Crystal record: CsRb2Au3P2 (R-3m)

CsRb2Au3P2 was derived from CsRb2Au3As2 (R-3m; itself a constructed crystal) by replacing As by P.

We optimised the atoms and lattice with plane-wave r2SCAN in our DFT code, keeping the symmetry. We then ran G0W0@r2SCAN (VASP) on the result. For comparison we relaxed it with PBEsol (our DFT code).

Computing times, on virtual CPUs of a shared AMD EPYC server
Method | k-points | One run
r2SCAN (our DFT code) | 5×5×5 | 48 s on 1 CPU
PBEsol (our DFT code) | 5×5×5 | 27 s on 1 CPU
SCAN (VASP) | 5×5×5 | not given
MS0 (VASP) | 5×5×5 | not given
DD-r2SCANH (our DFT code) | 3×3×3 | 38 s on 2 CPUs
HSE06 (our DFT code) | 3×3×3 | 48 s on 1 CPU
G0W0@r2SCAN (VASP) | 4×4×4 | not given
evGW0@r2SCAN (VASP) | 2×2×2 | not given
One run is the wall time to compute the 8-atom cell from scratch, at fixed geometry with those k-points, plus any analysis of its bands, orbitals and charges, which differs between methods. One run of DD-r2SCANH (our DFT code) leaves out the run for its permittivity. Semilocal runs correct the energies, forces and stresses of HSE06 (our DFT code) for a coarse k-mesh, and a single run's time leaves them out.

The G0W0@r2SCAN gap is rough, as its basis and k-mesh aren't fully converged. The formation energy's elemental references include orthorhombic P.

The crystal is trigonal, R-3m (No. 166, hexagonal axes), with a = 6.424 Å, c = 20.180 Å. Its sites are P 6c (0, 0, 0.2419); Rb 6c (0, 0, 0.4120); Cs 3a (0, 0, 0); Au 9d (0, 1/2, 1/2).

Band gap (eV): r2SCAN gives 1.48, G0W0@r2SCAN gives 1.93, PBEsol gives 1.16
Formation energy (eV/atom): r2SCAN gives −0.609, PBEsol gives −0.488
Volume per atom (Å³): r2SCAN gives 30.05, PBEsol gives 28.71
Mean static permittivity: r2SCAN gives 11.4
Bulk modulus (GPa): PBEsol gives 24
Harmonic-mean electron mass (m_e): r2SCAN gives 0.347

In r2SCAN the gap is direct; the valence edge is mainly P p; the conduction edge is mainly Rb s and Cs s. The self-consistent evGW0@r2SCAN in the program VASP gives a band gap of 1.96 eV. Local-orbital LDA in the program SIESTA disagrees on the harmonic-mean electron mass, giving 0.210 m_e. The machine-learned potential PET-OMAD-S+D3(BJ) disagrees on the volume per atom, giving 26.35 Å³.

At 0 K, r2SCAN finds no imaginary vibration at the zone centre.